Relaxed point defects in TaNbO4 (I41/a)

Each is one defect in a periodic cell, named by the atoms that it adds and removes. Nearby atoms may have rearranged, and its site needn't be the most stable one. Unless it was free, the lattice is the bulk crystal's, which may come from another functional.

Nb in place of one O atom (Nb17O63Ta16, charge +3), loosely relaxed in r2SCAN:
96
Lattice="-6.8409 -6.8409 -3.0058 -6.8409 6.8409 -3.0058 0 0 -12.0232" pbc="T T T"
O -11.911 0.139 -16.441
O -10.58 -1.767 -15.037
O -10.051 1.735 -14.955
Nb -8.62 -1.757 -14.868
O -7.05 1.654 -14.916
O -6.663 5.084 -14.869
Nb -5.165 -1.561 -13.672
Ta -8.556 1.904 -13.58
Ta -5.102 4.979 -13.642
O -5.128 -3.587 -13.459
O -5.121 0.367 -13.469
O -11.88 0.459 -13.53
O -8.426 -3.311 -13.428
Nb -11.977 -1.591 -13.366
O -8.732 -0.193 -13.406
O -5.125 3.041 -13.449
O -8.612 3.785 -13.44
Ta -5.249 -5.133 -12.222
Ta -8.294 -1.815 -12.174
Nb -1.823 -1.711 -12.206
O -3.187 1.71 -12.076
O -6.471 5.15 -12.057
O -7.152 -5.157 -11.951
O -3.752 -1.659 -11.981
Nb -10.352 0.199 -12.009
O -7.156 1.705 -12.049
O -10.406 -1.99 -11.945
O -6.429 -1.638 -11.934
Ta -5.183 1.719 -11.867
Ta -8.406 5.193 -11.887
O -5.106 -3.676 -10.746
O -8.745 -0.347 -10.665
Nb -1.606 1.559 -10.705
O -8.678 3.652 -10.659
O -8.453 -3.1 -10.599
O -5.162 0.233 -10.551
Nb -8.628 1.698 -10.58
O -5.189 3.234 -10.616
O -1.652 -0.353 -10.489
O -11.863 0.353 -10.473
Ta -8.549 -5.02 -10.388
Ta -5.088 -1.749 -10.315
O -6.722 -1.639 -9.17
O -10.631 -1.746 -9.079
O -3.544 -1.564 -9.083
Nb -5.003 1.741 -9.118
O -7.031 -5.119 -9.048
Nb -5.135 -4.579 -8.989
O -7.204 1.68 -8.995
O -3.075 1.722 -9.028
O -9.909 1.699 -8.923
O -6.661 5.131 -8.896
Nb -8.66 -1.766 -8.848
Nb -5.137 -1.697 -7.683
O -1.651 -0.134 -7.628
Ta -5.14 5.017 -7.61
O -8.574 -0.211 -7.463
O -11.89 0.263 -7.541
O -5.213 0.329 -7.522
Ta -8.512 1.821 -7.529
O -5.261 3.071 -7.479
O -8.544 3.764 -7.503
O -8.539 -3.27 -7.353
O -5.039 -3.68 -7.212
Nb -1.825 -1.646 -6.167
O -3.284 1.732 -6.17
Ta -8.415 -1.71 -6.143
O -6.491 5.193 -6.072
O -7.12 -5.175 -6.021
O -6.482 -1.725 -5.962
O -3.767 -1.64 -5.968
O -9.891 1.699 -6.048
O -7.213 1.659 -6.026
Ta -5.221 -5.22 -5.924
O -10.428 -1.754 -5.916
Ta -5.231 1.639 -5.93
Ta -8.423 5.119 -5.898
Nb -11.878 1.683 -5.84
Nb -1.764 1.594 -4.692
O -5.218 3.191 -4.715
O -5.05 -3.782 -4.557
O -8.537 -3.102 -4.571
O -8.563 -0.352 -4.55
O -5.156 0.184 -4.582
O -8.516 3.577 -4.646
Ta -8.554 -5.024 -4.412
Ta -5.098 -1.812 -4.404
O -1.744 -0.342 -4.436
Nb -8.565 1.576 -4.306
Nb -5.141 5.111 -4.315
O -6.978 -5.153 -3.242
O -6.641 -1.74 -3.208
Nb -5.023 1.744 -3.153
O -3.622 -1.725 -3.073
O -3.1 1.702 -2.947
O -1.695 -0.19 -1.636

Nb in place of one O atom (Nb17O63Ta16, charge +5), loosely relaxed in r2SCAN:
96
Lattice="-6.8409 -6.8409 -3.0058 -6.8409 6.8409 -3.0058 0 0 -12.0232" pbc="T T T"
O -11.962 0.128 -16.418
O -10.531 -1.915 -15.143
Nb -10.254 0.232 -15.052
O -7.048 1.797 -15.071
O -7.223 -5.22 -15.01
Nb -8.795 4.873 -14.996
Nb -8.362 -1.772 -14.849
Ta -8.492 1.951 -13.684
Ta -5.187 4.91 -13.742
O -5.338 -3.514 -13.608
Nb -11.828 -1.603 -13.591
O -5.181 0.411 -13.583
O -11.883 0.518 -13.622
O -8.65 -3.315 -13.453
Nb -5.485 -1.485 -13.486
O -8.736 -0.08 -13.507
O -5.188 3.015 -13.337
O -8.47 3.855 -13.281
Ta -8.464 -1.705 -12.253
O -3.085 1.627 -12.292
Ta -5.537 -4.968 -12.229
O -3.881 -1.722 -12.062
O -7.059 1.626 -12.063
O -7.394 -5.218 -12.017
O -10.618 -1.655 -11.998
O -9.852 1.848 -12.021
O -6.467 5.206 -12.027
O -6.556 -1.741 -11.794
Ta -5.008 1.654 -11.796
Ta -8.415 5.21 -11.754
O -5.018 -3.757 -10.748
O -8.652 -3.031 -10.715
Nb -8.42 1.524 -10.668
O -5.155 3.244 -10.552
O -8.586 -0.399 -10.535
O -1.803 -0.407 -10.491
O -5.198 0.07 -10.544
O -11.873 0.349 -10.505
Nb -2.103 1.536 -10.495
O -8.454 3.65 -10.488
Ta -8.571 -4.947 -10.266
Ta -5.106 -1.848 -10.263
Nb -5.025 1.669 -9.217
O -6.926 -4.962 -9.101
O -10.62 -1.729 -9.055
Nb -8.43 5.16 -9.068
Nb -5.006 -4.844 -8.98
Nb -8.623 -1.965 -8.978
O -6.685 -1.859 -9.027
O -3.525 -1.695 -9.032
O -9.86 1.605 -8.973
O -7.188 1.669 -9.013
O -6.413 5.24 -8.983
Ta -11.882 1.459 -8.949
O -3.108 1.66 -8.756
Nb -8.513 -4.939 -7.669
Nb -5.074 -1.879 -7.649
O -5.196 0.206 -7.56
Ta -8.483 1.716 -7.534
O -5.194 3.099 -7.534
O -8.515 3.707 -7.451
O -8.533 -0.359 -7.443
O -1.636 -0.138 -7.435
O -11.959 0.251 -7.437
Ta -5.152 4.996 -7.438
O -5.01 -3.826 -7.183
O -8.538 -2.993 -7.219
Ta -5.205 1.466 -6.092
O -7.189 1.634 -6.073
O -9.888 1.764 -6.121
O -6.571 5.214 -6.122
O -7.044 -5.205 -5.99
O -3.621 -1.661 -5.975
O -3.269 1.723 -6.018
O -10.438 -1.687 -5.939
O -6.485 -1.655 -5.95
Ta -8.472 -1.561 -5.865
Nb -11.839 1.699 -5.793
O -5.234 3.023 -4.806
O -8.583 3.913 -4.74
Ta -5.005 -1.867 -4.627
O -5.098 0.339 -4.562
Ta -8.363 -5.129 -4.528
O -5.103 -3.79 -4.51
O -8.425 -3.152 -4.54
O -1.674 -0.15 -4.522
O -8.685 -0.203 -4.438
Nb -8.627 1.98 -4.355
Nb -5.186 4.958 -4.318
O -6.419 -1.594 -3.255
Ta -1.781 -1.529 -3.156
O -3.782 -1.646 -3.094
Nb -4.997 1.974 -3.053
O -3.057 1.785 -2.974
O -6.756 5.061 -2.98
O -1.746 -0.344 -1.59

Nb in place of one O atom (Nb17O63Ta16, charge +7), loosely relaxed in r2SCAN:
96
Lattice="-6.8409 -6.8409 -3.0058 -6.8409 6.8409 -3.0058 0 0 -12.0232" pbc="T T T"
O -11.927 0.161 -16.436
O -10.394 -2.094 -15.083
O -7.138 1.744 -14.974
Nb -8.769 4.873 -14.978
Nb -8.308 -1.821 -14.856
Nb -10.301 0.095 -14.947
O -5.241 -3.469 -13.69
Nb -8.254 -5.306 -13.575
Nb -11.888 -1.692 -13.632
O -11.915 0.414 -13.595
O -5.135 0.407 -13.568
Ta -8.597 1.947 -13.631
Nb -5.429 -1.554 -13.516
O -8.736 -0.131 -13.485
O -5.163 3.005 -13.483
Ta -5.1 4.996 -13.454
O -8.411 -3.346 -13.367
O -8.527 3.854 -13.265
Ta -5.448 -4.946 -12.323
Ta -8.438 -1.703 -12.222
O -3.01 1.638 -12.104
O -10.569 -1.713 -11.998
O -3.831 -1.643 -12.013
O -7.068 1.631 -12.039
Ta -4.988 1.684 -12.025
O -6.531 5.078 -12.027
O -9.867 1.838 -11.909
O -7.276 -5.263 -11.797
O -6.526 -1.538 -11.807
O -5.156 -3.622 -10.817
O -8.621 -3.038 -10.703
O -11.88 0.372 -10.558
Nb -8.39 1.531 -10.601
O -5.107 2.995 -10.557
Ta -11.908 -1.623 -10.532
O -8.622 -0.397 -10.513
O -5.094 0.357 -10.531
O -8.465 3.656 -10.471
O -1.623 -0.416 -10.448
Ta -8.586 -4.966 -10.254
Ta -5.126 -1.715 -10.292
Nb -5.009 -4.858 -9.171
O -6.716 -1.787 -9.059
O -3.542 -1.626 -9.067
O -6.958 -4.96 -9.011
Nb -8.646 -1.969 -8.967
O -10.667 -1.756 -9.024
Ta -11.937 1.633 -9.03
O -9.892 1.627 -8.979
Nb -8.441 5.138 -8.987
O -6.433 5.196 -8.963
O -7.231 1.637 -8.948
Nb -4.959 1.698 -8.909
O -3.067 1.658 -8.939
Ta -1.639 -1.635 -8.709
Nb -8.575 -4.958 -7.664
Nb -5.109 -1.796 -7.702
O -11.942 0.27 -7.587
O -5.203 3.164 -7.56
O -5.21 0.268 -7.496
Ta -8.61 1.616 -7.471
O -5.031 -3.779 -7.354
O -8.587 -0.399 -7.407
O -1.66 -0.161 -7.396
O -8.545 3.65 -7.432
O -8.634 -2.998 -7.228
O -3.642 -1.682 -6.056
O -9.994 1.701 -6.062
O -3.33 1.753 -6.063
O -6.502 5.226 -6.099
O -7.087 -5.187 -6.027
O -10.539 -1.727 -5.96
O -6.496 -1.687 -5.988
O -7.272 1.645 -6.01
Ta -5.294 1.701 -6.019
Ta -8.414 -1.637 -5.808
O -5.243 3.207 -4.675
O -8.563 3.879 -4.688
O -5.083 -3.767 -4.602
O -8.453 -3.201 -4.558
Ta -4.927 -1.804 -4.617
O -5.125 0.245 -4.615
O -1.733 -0.163 -4.498
O -8.762 -0.266 -4.408
Nb -8.732 1.936 -4.301
Nb -5.186 5.165 -4.271
O -7.189 -5.246 -3.286
O -6.395 -1.601 -3.288
Ta -1.667 -1.617 -3.179
Nb -5.175 1.729 -3.243
O -3.736 -1.649 -3.107
O -3.203 1.745 -2.994
Nb -5.216 -5.14 -2.881
O -6.627 5.057 -2.929
Ta -1.741 1.625 -1.706
O -1.746 -0.376 -1.574

Nb in place of one O atom (Nb17O63Ta16, charge +2, atomic moments summing to 0.9 μB), loosely relaxed in r2SCAN:
96
Lattice="-6.8409 -6.8409 -3.0058 -6.8409 6.8409 -3.0058 0 0 -12.0232" pbc="T T T"
O -11.942 0.139 -16.431
O -7.043 -5.22 -15.079
O -10.584 -1.94 -15.069
Nb -10.262 0.182 -15.071
O -7.088 1.78 -15.022
Nb -8.777 4.848 -15.001
Nb -8.378 -1.818 -14.879
Ta -5.149 4.902 -13.77
O -5.309 -3.503 -13.571
O -5.213 0.418 -13.59
O -11.914 0.473 -13.589
Ta -8.555 1.941 -13.63
Nb -12.075 -1.583 -13.533
Nb -5.454 -1.478 -13.516
O -8.779 -0.141 -13.545
O -8.559 -3.312 -13.4
O -5.214 3.005 -13.361
O -8.474 3.845 -13.282
Ta -5.447 -4.949 -12.194
Ta -8.415 -1.696 -12.244
O -3.271 1.634 -12.206
O -6.45 5.204 -12.192
O -3.866 -1.707 -12.068
O -10.518 -1.64 -12.051
O -7.154 1.562 -12.129
O -9.896 1.819 -12.09
O -7.306 -5.242 -11.988
O -6.498 -1.7 -11.792
Ta -5.233 1.669 -11.811
Ta -8.356 5.199 -11.737
O -4.976 -3.754 -10.705
O -8.623 -3.026 -10.722
Nb -1.802 1.53 -10.672
Ta -11.813 -1.616 -10.571
O -8.569 -0.41 -10.561
O -8.43 3.575 -10.567
O -1.759 -0.413 -10.498
O -5.123 0.126 -10.53
O -5.288 3.226 -10.549
O -11.882 0.391 -10.428
Nb -8.498 1.544 -10.433
Ta -8.594 -4.966 -10.306
Ta -5.056 -1.837 -10.252
O -6.941 -4.97 -9.153
Nb -5.008 1.696 -9.164
O -6.672 -1.853 -9.077
Nb -8.417 5.134 -9.128
Nb -8.606 -1.987 -8.957
O -10.591 -1.752 -9.014
O -3.48 -1.703 -9.013
O -10.015 1.626 -8.962
Nb -5.012 -4.845 -8.903
O -7.036 1.668 -8.874
O -3.089 1.701 -8.91
O -6.485 5.261 -8.755
Ta -12.068 1.611 -8.746
Nb -8.552 -4.977 -7.707
Nb -5.065 -1.887 -7.681
O -5.151 0.18 -7.573
Ta -8.534 1.632 -7.634
O -5.141 3.193 -7.524
O -8.528 3.677 -7.466
O -8.521 -0.387 -7.443
O -1.7 -0.111 -7.445
O -11.946 0.215 -7.406
O -5.072 -3.823 -7.172
O -8.507 -3.034 -7.225
Ta -5.27 1.631 -6.278
Ta -8.417 5.243 -6.212
O -9.859 1.748 -6.105
O -6.505 5.22 -6.074
O -7.146 -5.212 -5.992
O -10.37 -1.703 -5.95
O -6.454 -1.662 -5.982
O -3.645 -1.724 -6.02
O -7.21 1.627 -6.043
O -3.311 1.744 -6.032
Ta -8.403 -1.637 -5.82
Nb -11.797 1.72 -5.789
O -5.255 3.024 -4.802
O -8.655 3.888 -4.752
Ta -4.93 -1.601 -4.579
O -5.102 0.386 -4.625
O -5.107 -3.709 -4.491
O -8.449 -3.206 -4.543
O -1.756 -0.184 -4.538
O -8.666 -0.23 -4.424
Nb -8.664 1.943 -4.353
Nb -5.135 4.961 -4.293
O -6.441 -1.623 -3.285
O -3.764 -1.607 -3.074
Nb -5.031 1.986 -3.09
O -3.101 1.777 -2.973
O -6.759 5.006 -3.013
O -1.741 -0.37 -1.588
Ta -1.695 1.618 -1.391

Nb in place of one O atom (Nb17O63Ta16, charge +8, atomic moments summing to 0.9 μB), loosely relaxed in r2SCAN:
96
Lattice="-6.8409 -6.8409 -3.0058 -6.8409 6.8409 -3.0058 0 0 -12.0232" pbc="T T T"
O -11.911 0.174 -16.415
O -10.414 -2.083 -15.093
O -7.14 1.737 -14.981
Nb -8.772 4.887 -14.981
Nb -8.317 -1.822 -14.86
Nb -10.279 0.111 -14.94
O -5.24 -3.48 -13.669
Nb -8.265 -5.305 -13.569
Nb -11.896 -1.711 -13.632
O -11.921 0.375 -13.584
O -5.136 0.409 -13.56
Ta -8.594 1.947 -13.632
Nb -5.426 -1.555 -13.523
O -8.726 -0.135 -13.473
O -5.168 3.013 -13.484
Ta -5.11 4.998 -13.48
O -8.418 -3.343 -13.372
O -8.526 3.854 -13.276
Ta -5.442 -4.943 -12.284
Ta -8.443 -1.704 -12.212
O -3.009 1.646 -12.098
O -10.571 -1.717 -12.001
O -3.834 -1.64 -12.02
O -7.07 1.64 -12.037
Ta -4.983 1.689 -12.027
O -6.533 5.082 -12.037
O -9.856 1.834 -11.906
O -7.272 -5.283 -11.799
O -6.525 -1.539 -11.817
O -5.153 -3.602 -10.812
O -8.619 -3.044 -10.701
O -11.882 0.368 -10.567
Nb -8.384 1.529 -10.596
O -5.108 2.999 -10.553
Ta -11.91 -1.636 -10.533
O -8.616 -0.404 -10.514
O -1.638 -0.416 -10.457
O -5.098 0.36 -10.538
O -8.47 3.653 -10.474
Ta -8.586 -4.974 -10.254
Ta -5.126 -1.693 -10.302
Nb -5 -4.899 -9.192
O -6.706 -1.767 -9.055
O -3.554 -1.632 -9.068
Ta -11.928 1.633 -9.053
O -6.953 -4.971 -9.02
Nb -8.643 -1.972 -8.969
O -10.662 -1.739 -9.025
O -9.89 1.628 -8.979
Nb -8.446 5.134 -8.992
O -6.433 5.184 -8.97
O -7.225 1.637 -8.945
Nb -4.959 1.693 -8.909
O -3.065 1.657 -8.947
Ta -1.642 -1.641 -8.713
Nb -8.565 -4.963 -7.661
Nb -5.114 -1.787 -7.691
O -11.948 0.296 -7.574
O -5.197 3.162 -7.554
O -5.195 0.263 -7.48
Ta -8.604 1.622 -7.473
O -5.036 -3.779 -7.375
O -8.582 -0.397 -7.413
O -1.673 -0.167 -7.402
O -8.544 3.652 -7.429
O -8.643 -3.003 -7.229
O -9.994 1.708 -6.063
O -3.323 1.755 -6.055
O -6.501 5.231 -6.102
O -7.082 -5.186 -6.024
O -10.548 -1.722 -5.969
O -6.497 -1.694 -5.984
O -3.65 -1.69 -6.048
O -7.27 1.644 -6.005
Ta -5.289 1.702 -6.023
Ta -8.42 -1.633 -5.824
O -5.24 3.203 -4.664
O -8.546 3.883 -4.681
O -5.097 -3.78 -4.592
O -8.448 -3.191 -4.553
Ta -4.935 -1.812 -4.612
O -5.126 0.248 -4.612
O -1.731 -0.167 -4.499
O -8.781 -0.27 -4.418
Nb -8.734 1.937 -4.308
Nb -5.189 5.174 -4.29
O -7.188 -5.248 -3.268
O -6.404 -1.582 -3.284
Ta -1.673 -1.613 -3.176
Nb -5.166 1.724 -3.237
O -3.743 -1.658 -3.1
O -3.197 1.739 -2.987
Nb -5.21 -5.139 -2.873
O -6.626 5.072 -2.938
Ta -1.73 1.632 -1.704
O -1.745 -0.371 -1.573

O in place of one Ta atom (Nb16O65Ta15, charge -1), loosely relaxed in r2SCAN:
96
Lattice="-6.8409 -6.8409 -3.0058 -6.8409 6.8409 -3.0058 0 0 -12.0232" pbc="T T T"
O -11.835 1.757 -15.884
O -10.62 -1.656 -15.034
O -9.63 1.725 -15.009
O -7.106 1.713 -14.987
O -7.031 -5.139 -14.946
Nb -8.592 -1.711 -14.817
O -6.727 4.861 -14.814
O -5.185 0.382 -13.547
Ta -8.555 1.854 -13.47
O -5.181 2.977 -13.526
Ta -5.098 4.878 -13.531
O -8.694 -3.257 -13.397
Nb -5.224 -1.524 -13.44
O -8.598 -0.156 -13.397
O -12.033 0.276 -13.438
O -8.596 3.774 -13.404
Nb -11.977 -1.65 -13.3
Ta -8.448 -1.718 -12.156
Nb -1.775 -1.699 -12.173
Nb -11.958 1.689 -12.204
O -3.246 1.713 -12.191
O -7.328 -5.131 -12.06
O -7.132 1.677 -12.055
O -6.471 5.208 -12.065
O -9.949 1.725 -12.038
O -3.809 -1.77 -11.923
O -10.445 -1.683 -11.867
Ta -5.185 1.683 -11.868
O -6.494 -1.791 -11.832
Ta -8.416 5.147 -11.837
O -5.173 3.248 -10.669
Ta -8.366 -4.971 -10.561
O -8.517 -0.328 -10.583
O -5.136 0.166 -10.562
O -11.996 0.363 -10.574
Nb -1.802 1.561 -10.623
O -8.469 3.577 -10.648
O -8.556 -3.043 -10.484
O -5.153 -3.706 -10.402
O -1.809 -0.382 -10.425
Nb -8.527 1.595 -10.307
Ta -5.105 -1.793 -10.25
Nb -5.016 1.742 -9.156
O -7.197 -5.136 -9.009
O -6.655 -1.659 -9.041
O -3.593 -1.725 -8.974
O -10.635 -1.6 -8.994
O -10.083 1.721 -8.954
O -7.004 1.743 -8.859
O -3.086 1.695 -8.897
Nb -8.675 -1.645 -8.836
O -6.665 5.059 -8.822
O -12.062 0.374 -7.744
O -5.168 -3.791 -7.584
O -8.533 -3.253 -7.556
Ta -8.559 1.829 -7.633
Nb -5.148 -1.641 -7.504
O -1.691 -0.201 -7.5
O -5.112 0.291 -7.496
Ta -5.14 5.064 -7.548
O -5.074 3.141 -7.449
O -8.576 3.757 -7.394
O -8.549 -0.161 -7.321
Nb -11.996 -1.57 -7.214
O -3.101 1.695 -6.237
Ta -8.47 -1.763 -6.134
Nb -1.823 -1.757 -6.135
O -7.284 -5.108 -6.035
Ta -5.332 -5.127 -6.046
O -9.852 1.736 -5.983
O -7.098 1.735 -6.024
O -6.49 5.192 -6.011
O -10.375 -2.107 -5.873
O -6.494 -1.783 -5.892
O -3.789 -1.806 -5.873
Ta -5.046 1.714 -5.832
Ta -8.472 5.16 -5.846
Nb -11.85 1.696 -5.578
O -11.882 -0.277 -5.452
O -5.176 -3.772 -4.734
O -8.643 -0.366 -4.609
O -1.696 -0.316 -4.556
O -5.136 0.113 -4.612
O -5.142 3.3 -4.584
O -8.598 3.628 -4.603
O -8.423 -3.087 -4.479
Nb -8.429 1.554 -4.492
Nb -2.042 1.589 -4.489
Ta -8.478 -4.998 -4.284
Ta -5.133 -1.86 -4.212
O -6.712 -1.393 -3.163
Nb -4.989 1.694 -3.23
O -3.565 -1.408 -3.047
O -3.042 1.709 -2.776
O -5.156 -3.115 -2.478
O -1.581 -0.148 -1.55

O in place of one Ta atom (Nb16O65Ta15, charge -3), loosely relaxed in r2SCAN:
96
Lattice="-6.8409 -6.8409 -3.0058 -6.8409 6.8409 -3.0058 0 0 -12.0232" pbc="T T T"
O -11.809 1.667 -15.961
Nb -8.369 5.155 -15.205
O -6.999 -4.949 -14.983
O -10.688 -1.627 -15.019
O -9.631 1.728 -15.004
Nb -8.631 -1.704 -14.865
O -7.116 1.702 -14.934
O -6.598 4.542 -14.804
Ta -5.051 4.882 -13.55
O -5.163 0.371 -13.509
O -5.075 2.976 -13.477
O -8.725 -3.21 -13.412
Nb -5.103 -1.538 -13.363
O -8.611 -0.199 -13.413
Ta -8.63 1.874 -13.42
O -8.628 3.77 -13.418
O -12.083 0.194 -13.3
O -6.567 5.163 -12.213
O -7.288 -5.017 -12.062
Ta -8.68 -1.71 -12.126
O -7.142 1.678 -12.066
O -3.239 1.692 -12.119
O -6.656 -1.768 -11.986
O -10.66 -1.741 -11.952
O -3.534 -1.692 -11.987
O -9.976 1.679 -12.026
Ta -5.197 1.683 -11.829
Ta -5.059 -1.92 -10.697
Nb -1.728 1.571 -10.659
O -8.574 3.535 -10.672
Ta -8.384 -4.974 -10.602
O -8.581 -0.356 -10.552
O -5.115 0.145 -10.55
O -8.599 -3.014 -10.48
O -1.685 -0.357 -10.455
O -11.955 0.181 -10.519
O -5.128 3.231 -10.543
Nb -5.587 5.238 -10.458
O -5.14 -3.725 -10.383
Ta -11.812 -1.857 -10.335
Nb -8.536 1.607 -10.306
O -6.428 -1.655 -9.198
Nb -5.025 1.672 -9.154
Nb -8.554 5.104 -9.163
Nb -5.199 -5.151 -8.954
O -7.243 -5.081 -9.007
O -3.753 -1.669 -9.026
O -10.087 1.737 -8.958
O -3.072 1.73 -8.959
O -10.537 -1.676 -8.905
O -7.017 1.737 -8.855
Nb -8.381 -1.663 -8.777
Ta -1.782 -1.686 -8.807
O -6.542 4.995 -8.719
O -11.993 0.405 -7.723
Ta -8.58 1.855 -7.636
O -5.078 -3.603 -7.528
O -8.596 -3.284 -7.514
O -1.732 -0.115 -7.521
O -5.073 3.072 -7.455
Nb -5.427 -1.629 -7.442
O -8.565 -0.105 -7.363
O -5.122 0.304 -7.447
O -8.593 3.784 -7.385
Nb -12.048 -1.531 -7.254
Ta -5.33 -5.127 -6.181
Ta -8.407 -1.724 -6.19
O -3.119 1.727 -6.227
O -6.463 5.159 -6.055
O -7.254 -5.063 -6.034
O -10.414 -1.914 -5.967
O -9.826 1.691 -5.973
O -7.109 1.756 -6.031
O -3.795 -1.758 -5.89
Ta -8.449 5.197 -5.853
Ta -5.055 1.674 -5.799
O -6.465 -1.79 -5.714
Nb -11.831 1.684 -5.666
O -12.229 -0.286 -5.46
O -5.142 -3.797 -4.703
O -8.582 -0.35 -4.599
O -1.632 -0.289 -4.556
O -5.22 0.08 -4.553
O -5.153 3.282 -4.585
O -8.584 3.643 -4.624
O -8.544 -3.049 -4.536
Nb -8.377 1.583 -4.463
Nb -2.092 1.602 -4.49
Ta -8.496 -4.97 -4.277
Ta -5.033 -1.925 -4.201
Nb -5.013 1.678 -3.205
O -3.515 -1.298 -3.059
O -6.687 -1.588 -3.006
O -3.06 1.709 -2.766
O -4.899 -3.106 -2.432
O -1.531 -0.088 -1.574

O in place of one Ta atom (Nb16O65Ta15, charge -2, atomic moments summing to 0.9 μB), loosely relaxed in r2SCAN:
96
Lattice="-6.8409 -6.8409 -3.0058 -6.8409 6.8409 -3.0058 0 0 -12.0232" pbc="T T T"
O -11.821 1.667 -15.86
Nb -8.38 5.152 -15.201
O -10.683 -1.618 -15.007
O -9.604 1.739 -15.016
O -6.997 -5.003 -14.948
Nb -8.633 -1.712 -14.87
O -7.089 1.694 -14.935
O -6.604 4.574 -14.798
O -5.154 0.377 -13.53
O -5.074 2.96 -13.467
Ta -5.046 4.858 -13.543
O -8.785 -3.214 -13.421
Nb -5.119 -1.521 -13.378
O -8.613 -0.203 -13.426
O -12.179 0.255 -13.408
Ta -8.591 1.867 -13.436
O -8.618 3.772 -13.417
O -6.542 5.169 -12.204
O -7.321 -4.999 -12.055
Ta -8.661 -1.715 -12.133
O -7.132 1.641 -12.064
O -3.236 1.674 -12.125
O -6.645 -1.792 -11.965
O -10.673 -1.661 -11.978
O -3.561 -1.72 -11.994
O -9.941 1.659 -12.048
Ta -5.186 1.655 -11.832
Ta -5.052 -1.853 -10.685
O -8.553 3.521 -10.67
Ta -8.403 -4.975 -10.568
O -8.563 -0.36 -10.569
Nb -1.749 1.56 -10.625
O -5.205 3.214 -10.595
O -8.633 -3.014 -10.492
O -5.108 0.138 -10.475
O -11.989 0.363 -10.543
O -5.068 -3.725 -10.433
Ta -11.828 -1.786 -10.369
O -1.729 -0.374 -10.447
Nb -5.534 5.22 -10.446
Nb -8.532 1.598 -10.308
Nb -5.158 -5.156 -9.174
O -6.431 -1.716 -9.196
Nb -8.547 5.099 -9.172
Nb -5.044 1.704 -9.146
O -7.261 -5.095 -9.008
O -3.767 -1.722 -8.996
O -10.094 1.742 -8.966
O -10.55 -1.604 -8.925
O -3.106 1.716 -8.935
Nb -8.39 -1.652 -8.798
Ta -1.748 -1.703 -8.798
O -7.026 1.756 -8.831
O -6.531 5.062 -8.705
O -12.027 0.386 -7.74
O -5.247 -3.754 -7.551
Ta -8.591 1.846 -7.624
O -8.604 -3.269 -7.547
O -1.752 -0.131 -7.54
Nb -5.363 -1.661 -7.442
O -5.188 0.274 -7.445
O -5.04 3.142 -7.438
O -8.591 3.786 -7.393
O -8.567 -0.111 -7.343
Nb -12.01 -1.555 -7.23
Ta -8.394 -1.734 -6.182
O -3.127 1.704 -6.219
O -7.274 -5.076 -6.028
Ta -5.333 -5.113 -6.047
O -7.103 1.776 -6.049
O -6.449 5.2 -6.039
O -10.38 -1.95 -5.947
O -3.802 -1.8 -5.926
O -9.844 1.696 -5.948
Ta -8.44 5.192 -5.868
Ta -5.06 1.692 -5.805
O -6.443 -1.792 -5.73
Nb -11.827 1.679 -5.557
O -12.147 -0.293 -5.465
O -5.136 -3.78 -4.692
O -8.557 -0.352 -4.606
O -1.668 -0.301 -4.574
O -5.173 0.086 -4.569
O -5.137 3.296 -4.581
O -8.565 3.649 -4.63
O -8.496 -3.065 -4.519
Nb -8.349 1.574 -4.468
Nb -2.061 1.608 -4.477
Ta -8.485 -4.981 -4.263
Ta -5.047 -1.89 -4.19
Nb -4.995 1.686 -3.211
O -6.674 -1.548 -3.02
O -3.52 -1.321 -3.044
O -3.047 1.713 -2.758
O -4.944 -3.116 -2.42
O -1.528 -0.105 -1.573
